Relaxed point defects in CeHf3O8 (P-1)

Each is one defect in a periodic cell, named by the atoms that it adds and removes. Nearby atoms may have rearranged, and its site needn't be the most stable one. Unless it was free, the lattice is the bulk crystal's, which may come from another functional.

O in place of one Hf atom (Ce8Hf23O65, charge -3, atomic moments summing to 0.9 μB), loosely relaxed in r2SCAN:
96
Lattice="1.5316 10.7486 0.0239 -9.7128 5.4559 -0.0009 -0.5936 -5.3249 10.3903" pbc="T T T"
Hf -0.968 1.592 0.213
Hf -5.495 6.897 0.191
Hf -0.209 7.016 0.167
Hf -4.793 12.334 0.199
O -1.939 3.298 1.139
O -1.253 8.698 1.134
O -6.024 11.007 1.147
O -4.712 2.651 1.237
O -4.233 5.183 1.288
O -9.662 5.512 1.344
O -4.059 7.988 1.262
O -9.245 8.156 1.3
O -6.524 8.468 1.268
O -3.55 10.548 1.35
O -8.715 10.681 1.283
O -2.305 0.556 1.369
O -6.64 5.741 1.386
O 1.071 7.986 1.427
O -1.383 5.932 1.463
O -5.625 13.536 1.685
Hf -5.836 4.141 2.44
Hf -0.519 4.275 2.419
Hf -5.087 9.555 2.383
Hf 0.199 9.635 2.368
Ce -7.363 12.133 2.639
Ce -8.261 6.599 2.679
Ce -3.825 1.171 2.774
Ce -3.03 6.542 2.751
O -2.191 4.622 3.632
O -1.446 10.007 3.642
O -6.674 10.112 3.554
O -7.438 4.668 3.658
O 0.226 2.937 3.93
O 0.5 5.561 3.902
O -4.233 8.318 3.907
O -0.225 0.169 4.012
O -5.005 2.921 3.976
O -4.733 5.544 3.978
O 0.996 8.345 3.98
O -4.013 10.94 4.004
O -6.978 7.481 4.189
O -2.504 2.017 4.304
O -1.766 7.403 4.29
O -7.838 2.041 4.391
Hf -8.697 3.962 5.044
Hf -7.9 9.343 4.959
Hf -3.363 3.834 5.07
Hf -2.662 9.227 5.055
Hf -6.129 1.619 5.444
Hf -0.81 1.642 5.434
Hf -5.341 7.025 5.354
Hf -0.064 6.984 5.375
O -6.166 8.906 6.017
O -2.52 -1.908 6.142
O -7.014 3.47 6.187
O -1.683 3.466 6.181
O -8.492 10.845 6.34
O -4.832 -0.077 6.471
O -4.51 2.541 6.519
O -9.75 2.665 6.537
O -3.983 5.296 6.482
O -9.291 5.429 6.485
O -3.748 7.908 6.512
O -8.869 8.027 6.467
O -6.558 6.262 6.74
O -1.296 6.238 6.812
O -7.32 0.867 6.921
O -2.091 0.894 6.854
Ce -1.268 -1.045 7.706
Ce -5.722 4.353 7.656
Ce -4.997 9.604 7.692
Ce -0.323 4.307 7.755
Hf -9.028 1.435 7.998
Hf -2.913 6.588 8.039
Hf -3.771 1.25 8.051
Hf -8.204 6.706 8.072
O -7.259 9.773 8.34
O -2.976 -0.472 8.946
O -7.469 4.859 8.866
O -2.128 4.856 8.943
O 0.628 5.942 9.012
O 0.302 2.669 9.054
O -4.838 2.838 9.145
O -4.004 8.188 9.147
O -0.236 -2.43 9.182
O -0.051 0.236 9.21
O -5.332 0.254 9.159
O -4.459 5.594 9.211
O -6.697 7.427 9.197
O -3.128 -3.196 9.306
O -8.174 -0.446 9.376
O -7.623 2.144 9.353
O -2.466 2.143 9.377
Hf -4.078 -1.533 10.278
Hf -3.352 3.903 10.253
Hf -8.511 3.986 10.342

O in place of one Hf atom (Ce8Hf23O65, charge -5, atomic moments summing to 0.9 μB), loosely relaxed in r2SCAN:
96
Lattice="1.5316 10.7486 0.0239 -9.7128 5.4559 -0.0009 -0.5936 -5.3249 10.3903" pbc="T T T"
Hf -0.958 1.554 0.216
Hf -5.467 6.933 0.217
Hf -4.771 12.397 0.185
O -1.302 8.721 1.103
O -5.983 11.056 1.13
O -4.686 2.696 1.245
O -1.925 3.285 1.16
O -4.176 5.233 1.291
O -4.013 8.027 1.26
O -9.239 8.059 1.281
O -6.453 8.494 1.311
O 0.022 -0.008 1.437
O -6.629 5.768 1.383
O -1.21 5.94 1.408
O 0.954 7.867 1.419
O -3.53 10.594 1.364
O -0.794 11.285 1.356
O -8.511 10.422 1.561
O -5.607 13.604 1.651
Hf 0.145 9.554 2.33
Hf -5.812 4.188 2.418
Hf -0.472 4.233 2.42
Hf -5.055 9.598 2.395
Ce -7.375 12.14 2.617
Ce -8.263 6.599 2.742
Ce -2.903 6.607 2.705
Ce -3.756 1.223 2.791
O -2.14 4.693 3.613
O -6.555 10.206 3.607
O -7.383 4.707 3.669
O -1.398 10.039 3.666
O -4.949 2.989 3.949
O 0.283 2.975 3.928
O -4.153 8.375 3.902
O -4.638 5.608 3.973
O 0.564 5.595 3.991
O 1.015 8.411 3.955
O -3.92 11.005 4.029
O -6.892 7.553 4.128
O -0.094 0.257 4.205
O -7.805 2.11 4.342
O -2.432 2.082 4.295
O -1.693 7.449 4.275
Hf -3.335 3.906 5.033
Hf -7.858 9.404 4.961
Hf -8.681 4.002 5.058
Hf -2.637 9.278 5.103
Hf -5.297 7.081 5.333
Hf -6.114 1.677 5.417
Hf -0.002 7.017 5.418
Hf -0.781 1.704 5.618
O -6.111 8.958 5.997
O -6.963 3.548 6.134
O -1.642 3.551 6.134
O -2.507 -1.913 6.2
O -8.692 8.098 6.404
O -8.431 10.848 6.421
O -4.84 -0.068 6.508
O -4.481 2.583 6.499
O -9.723 2.697 6.515
O -3.931 5.323 6.485
O -3.701 7.912 6.499
O -9.228 5.407 6.613
O -2.263 0.772 6.698
O -6.531 6.313 6.708
O -1.254 6.249 6.817
O -7.279 0.994 6.858
Ce -5.709 4.412 7.627
Ce -1.224 -1.034 7.743
Ce -0.279 4.314 7.747
Ce -5.139 9.638 7.784
Hf -3.85 1.224 7.998
O -0.654 1.866 7.973
Hf -2.881 6.621 8.025
Hf -8.931 1.356 8.068
Hf -8.206 6.733 8.085
O -6.733 10.35 8.796
O -2.11 4.836 8.918
O -7.413 4.89 8.87
O -2.907 -0.419 8.988
O -4.944 2.906 9.129
O 0.62 5.895 9.054
O -6.589 7.497 9.118
O -0.234 -2.444 9.18
O -5.311 0.271 9.183
O -4.417 5.636 9.21
O -3.942 8.212 9.158
O -3.081 -3.165 9.29
O -9.089 8.289 9.271
O -7.61 2.185 9.421
O 0.096 0.149 9.521
O -2.68 2.155 9.45
Hf -3.419 3.96 10.231
Hf -4.047 -1.51 10.275
Hf -0.891 1.769 10.329
Hf -8.479 3.974 10.36

Ce in place of one O atom (Ce9Hf24O63, charge +6), loosely relaxed in r2SCAN:
96
Lattice="1.5316 10.7486 0.0239 -9.7128 5.4559 -0.0009 -0.5936 -5.3249 10.3903" pbc="T T T"
Hf -7.828 9.374 0.033
Hf -4.711 12.325 0.124
Hf -5.408 6.953 0.232
O 0.299 2.43 1.15
O 1.03 7.931 1.142
O -6.051 11.026 1.099
O -4.911 2.728 1.244
O -2.174 3.108 1.152
O -9.549 5.086 1.228
O -1.395 8.547 1.208
O -4.219 5.289 1.275
O -6.675 5.707 1.263
O -1.351 5.798 1.316
O -4.054 8.093 1.294
O -3.602 10.67 1.298
O -5.918 13.739 1.268
O -6.547 8.436 1.394
O -0.65 11.17 1.389
O -8.699 10.418 1.59
Hf -0.721 3.999 2.237
Ce -7.373 12.167 2.318
Hf -5.77 4.256 2.421
Hf -5.11 9.55 2.435
Hf 0.102 9.517 2.398
Ce -8.314 6.472 2.513
Ce -2.911 6.63 2.631
Ce -3.781 1.225 2.65
O -7.434 4.647 3.562
O -2.021 4.738 3.634
O -6.81 10.084 3.612
O -1.443 10.069 3.65
O 0.129 2.761 3.752
O -0.258 -0.004 3.938
O -4.934 2.961 3.923
O -4.633 5.498 3.893
O 1.046 8.062 3.922
O -4.314 8.334 3.948
O -3.981 10.94 4.034
O -7.609 2.052 4.161
O -2.542 2.063 4.198
O -6.916 7.264 4.2
O -1.835 7.535 4.243
Hf -8.036 8.677 4.932
Hf -3.334 3.946 4.966
Hf -8.667 3.97 4.974
Hf -2.755 9.364 5.028
Hf -0.978 1.457 5.336
Hf -5.187 6.876 5.317
Hf -5.77 1.784 5.394
O 0.639 5.18 5.378
Ce -7.059 11.36 5.387
Hf -0.346 7.145 5.464
O -1.735 3.39 6.113
O -6.932 3.506 6.062
O -2.574 -1.871 6.202
O -6.56 9.3 6.236
O -3.994 5.412 6.408
O -9.069 7.799 6.418
O -4.789 0.089 6.483
O -9.715 2.307 6.539
O -4.369 2.697 6.518
O -9.303 5.22 6.493
O -3.842 8.041 6.499
O -2.116 0.799 6.822
O -1.403 6.194 6.835
O -6.522 6.349 6.767
O -7.208 1.052 6.947
Ce -0.662 4.229 7.678
Ce -5.748 4.348 7.659
Ce -1.296 -1.068 7.805
Ce -4.995 9.677 7.772
Hf -3.731 1.317 8.021
Hf -8.165 6.672 8.018
Hf -2.98 6.708 8.015
Hf -8.825 1.521 8.352
O -2.238 2.554 9.027
O 0.535 2.878 9.023
O -7.373 4.998 8.952
O 0.758 5.727 9.019
O -3.006 -2.876 9.051
O -8.096 -0.285 9.079
O -5.261 0.257 9.145
O -4.482 5.657 9.114
O -2.783 -0.137 9.207
O -4.727 2.846 9.183
O -9.87 3.058 9.197
O -2.022 5.22 9.197
O -6.733 7.692 9.192
O -3.976 8.223 9.18
O 0.031 0.318 9.269
O -7.428 2.406 9.401
Hf -4.091 -1.378 10.215
Hf -7.78 9.288 10.207
Hf -3.347 4.02 10.257
Hf -1.766 -3.836 10.38
Hf -1.021 1.667 10.371

Ce in place of one O atom (Ce9Hf24O63, charge +5, atomic moments summing to 1 μB), loosely relaxed in r2SCAN:
96
Lattice="1.5316 10.7486 0.0239 -9.7128 5.4559 -0.0009 -0.5936 -5.3249 10.3903" pbc="T T T"
Hf -1.158 1.485 0.002
Hf -7.807 9.39 0.051
Hf -4.715 12.309 0.129
Hf -5.408 6.937 0.226
O 1.025 7.969 1.148
O -6.05 10.987 1.065
O 0.302 2.43 1.156
O -2.17 3.104 1.153
O -9.549 5.117 1.208
O -1.411 8.544 1.226
O -4.905 2.712 1.255
O -4.217 5.272 1.281
O -6.67 5.696 1.26
O -1.369 5.798 1.3
O -4.069 8.085 1.29
O -3.593 10.661 1.301
O -5.898 13.741 1.263
O -6.564 8.409 1.415
O -0.659 11.162 1.381
O -8.723 10.418 1.575
Hf -0.721 4.001 2.234
Ce -7.365 12.169 2.348
Hf -5.768 4.245 2.419
Hf -5.124 9.547 2.427
Hf 0.109 9.525 2.4
Ce -8.302 6.477 2.507
Ce -2.912 6.632 2.629
Ce -3.788 1.214 2.655
O -7.439 4.64 3.55
O -2.026 4.74 3.629
O -6.81 10.065 3.611
O 0.132 2.768 3.747
O -1.444 10.067 3.653
O -0.257 0.009 3.923
O -4.934 2.959 3.927
O -4.635 5.497 3.891
O 1.038 8.091 3.946
O -4.315 8.329 3.945
O -3.991 10.94 4.032
O -7.598 2.063 4.198
O -2.538 2.062 4.187
O -6.917 7.248 4.204
O -1.831 7.534 4.239
Hf -8.021 8.683 4.916
Hf -3.331 3.939 4.966
Hf -8.666 3.972 4.971
Hf -2.762 9.361 5.033
Hf -0.975 1.467 5.339
Hf -5.18 6.874 5.322
Hf -5.776 1.78 5.402
O 0.621 5.186 5.385
Ce -7.069 11.361 5.391
Hf -0.34 7.163 5.466
O -1.737 3.386 6.104
O -6.927 3.533 6.068
O -2.58 -1.86 6.202
O -6.574 9.293 6.234
O -3.997 5.404 6.404
O -9.063 7.807 6.409
O -4.784 0.094 6.473
O -4.369 2.697 6.521
O -9.303 5.237 6.474
O -3.829 8.029 6.493
O -9.718 2.329 6.553
O -2.112 0.807 6.821
O -1.41 6.209 6.827
O -6.513 6.36 6.772
O -7.209 1.069 6.951
Ce -0.631 4.25 7.651
Ce -5.748 4.347 7.662
Ce -1.282 -1.064 7.803
Ce -5.006 9.667 7.779
Hf -3.73 1.31 8.022
Hf -8.164 6.687 8.014
Hf -2.976 6.701 8.021
Hf -8.821 1.534 8.355
O -7.394 4.996 8.929
O 0.549 2.89 9.02
O 0.741 5.762 8.995
O -3.006 -2.902 9.064
O -8.119 -0.272 9.092
O -2.244 2.522 9.054
O -4.49 5.647 9.116
O -2.8 -0.176 9.178
O -5.256 0.259 9.155
O -4.727 2.844 9.181
O -9.854 3.075 9.213
O -2.036 5.19 9.175
O -6.727 7.687 9.193
O -3.97 8.205 9.192
O 0.022 0.343 9.253
O -7.418 2.414 9.407
Hf -4.09 -1.392 10.212
Hf -7.771 9.278 10.22
Hf -3.343 4.008 10.253
Hf -1 1.68 10.393

Hf in place of one O atom (Ce8Hf25O63, charge +6), loosely relaxed in r2SCAN:
96
Lattice="1.5316 10.7486 0.0239 -9.7128 5.4559 -0.0009 -0.5936 -5.3249 10.3903" pbc="T T T"
Hf -7.854 9.365 0.021
Hf -4.72 12.327 0.126
Hf -5.414 6.963 0.232
O 0.317 2.444 1.137
O -2.161 3.111 1.138
O -4.898 2.717 1.226
O -9.544 5.104 1.237
O 1.057 7.935 1.151
O -1.384 8.542 1.21
O -6.025 11.069 1.166
O -4.227 5.282 1.257
O -6.67 5.745 1.297
O -1.349 5.795 1.3
O -4.06 8.092 1.303
O -3.597 10.651 1.301
O -5.894 13.769 1.284
O -6.548 8.479 1.394
O -0.657 11.172 1.374
O -8.688 10.422 1.6
Hf -0.72 4.006 2.231
Hf -5.785 4.241 2.4
Hf 0.114 9.517 2.402
Ce -7.379 12.153 2.385
Ce -8.315 6.47 2.541
Hf -5.112 9.568 2.456
Ce -3.785 1.215 2.648
Ce -2.912 6.625 2.618
O -7.439 4.616 3.571
O -2.032 4.733 3.624
O 0.12 2.767 3.746
O -1.434 10.067 3.651
O -6.778 10.181 3.731
O -4.97 2.946 3.909
O -4.633 5.48 3.882
O 1.015 8.121 3.893
O -0.244 0.017 3.952
O -4.31 8.332 3.953
O -3.963 10.938 4.022
O -2.549 2.068 4.194
O -6.902 7.315 4.207
O -1.838 7.518 4.239
O -6.183 12.724 4.325
Hf -8.047 8.738 4.91
Hf -8.66 3.932 4.989
Hf -3.351 3.93 4.954
Hf -2.74 9.352 5.025
O 0.736 5.261 5.219
Hf -0.978 1.47 5.328
Hf -5.179 6.851 5.296
Hf -5.809 1.768 5.388
Hf -0.319 7.113 5.423
Hf -7.065 11.332 5.458
O -1.735 3.403 6.101
O -6.916 3.526 6.071
O -2.544 -1.892 6.186
O -6.719 9.471 6.296
O -3.988 5.4 6.403
O -9.066 7.808 6.404
O -4.806 0.072 6.48
O -9.641 2.162 6.465
O -4.387 2.682 6.511
O -9.292 5.186 6.519
O -3.864 8.036 6.488
O -2.119 0.803 6.813
O -1.369 6.18 6.825
O -6.513 6.374 6.77
O -7.26 1.031 6.88
Ce -0.674 4.206 7.695
Ce -5.742 4.353 7.667
Ce -1.315 -1.063 7.801
Ce -5.006 9.684 7.761
Hf -3.739 1.321 8.015
Hf -8.166 6.667 8.013
Hf -2.969 6.709 8.001
Hf -8.816 1.488 8.347
O -2.231 2.532 9.035
O 0.533 2.858 9.032
O -7.358 5.016 8.98
O 0.773 5.692 9.035
O -3.011 -2.906 9.054
O -8.058 -0.28 9.124
O -5.28 0.279 9.129
O -4.476 5.671 9.115
O -2.81 -0.164 9.177
O -4.719 2.856 9.185
O -9.874 3.031 9.158
O -2.034 5.193 9.172
O -6.739 7.7 9.199
O -3.98 8.235 9.157
O 0.022 0.295 9.275
O -7.427 2.41 9.388
Hf -4.098 -1.39 10.208
Hf -7.779 9.286 10.221
Hf -3.345 4.015 10.266
Hf -1.749 -3.836 10.388
Hf -0.993 1.677 10.384

Hf in place of one O atom (Ce8Hf25O63, charge +5, atomic moments summing to 1 μB), loosely relaxed in r2SCAN:
96
Lattice="1.5316 10.7486 0.0239 -9.7128 5.4559 -0.0009 -0.5936 -5.3249 10.3903" pbc="T T T"
Hf -7.84 9.374 0.029
Hf -4.719 12.317 0.129
Hf -5.412 6.949 0.227
O 0.313 2.431 1.135
O -2.162 3.111 1.128
O -6.017 11.043 1.141
O -4.893 2.708 1.236
O -9.536 5.108 1.239
O 1.041 7.958 1.151
O -1.399 8.544 1.218
O -4.221 5.269 1.262
O -6.657 5.747 1.313
O -1.348 5.801 1.296
O -4.07 8.089 1.297
O -3.583 10.646 1.303
O -5.877 13.773 1.277
O -6.561 8.463 1.409
O -0.65 11.172 1.379
O -8.7 10.4 1.595
Hf -0.721 4.001 2.223
Hf -5.783 4.231 2.4
Hf 0.116 9.519 2.405
Hf -5.122 9.568 2.447
Ce -7.382 12.153 2.4
Ce -8.311 6.473 2.539
Ce -3.791 1.205 2.649
Ce -2.912 6.624 2.614
O -7.441 4.608 3.566
O -2.041 4.728 3.61
O 0.118 2.773 3.74
O -1.439 10.062 3.653
O -6.768 10.166 3.748
O -0.241 0.03 3.95
O -4.974 2.939 3.912
O -4.634 5.476 3.88
O 1.007 8.153 3.915
O -4.312 8.327 3.948
O -3.974 10.935 4.018
O -2.551 2.059 4.185
O -6.902 7.309 4.215
O -1.839 7.518 4.233
O -7.71 1.978 4.325
Hf -8.04 8.745 4.897
Hf -8.659 3.937 4.99
Hf -3.347 3.92 4.953
Hf -2.749 9.352 5.031
O 0.72 5.278 5.19
Hf -0.98 1.479 5.33
Hf -5.169 6.845 5.295
Hf -5.813 1.76 5.395
Hf -0.319 7.129 5.419
Hf -7.082 11.338 5.464
O -1.738 3.398 6.08
O -6.914 3.537 6.075
O -2.545 -1.875 6.182
O -6.786 9.49 6.325
O -3.985 5.39 6.4
O -9.064 7.806 6.392
O -4.795 0.082 6.467
O -9.65 2.166 6.475
O -4.389 2.683 6.514
O -9.287 5.188 6.518
O -3.849 8.022 6.476
O -2.111 0.809 6.82
O -1.374 6.2 6.816
O -6.502 6.387 6.772
O -7.268 1.034 6.882
Ce -0.656 4.221 7.678
Ce -5.741 4.351 7.667
Ce -1.308 -1.063 7.804
Ce -5.031 9.663 7.767
Hf -3.742 1.316 8.013
Hf -8.164 6.676 8.008
Hf -2.965 6.706 8.003
Hf -8.808 1.487 8.357
O -2.995 -2.898 9.042
O -2.235 2.528 9.042
O 0.547 2.854 9.031
O -7.369 5.015 8.963
O 0.764 5.711 9.027
O -5.268 0.278 9.139
O -4.483 5.658 9.112
O -8.072 -0.264 9.163
O -2.807 -0.171 9.171
O -4.719 2.855 9.182
O -9.857 3.042 9.164
O -2.036 5.204 9.181
O -6.728 7.699 9.197
O -3.964 8.209 9.172
O 0.021 0.306 9.271
O -7.415 2.415 9.391
Hf -4.098 -1.392 10.199
Hf -7.775 9.278 10.231
Hf -3.341 4.015 10.258
Hf -1.751 -3.841 10.383
Hf -0.986 1.688 10.385
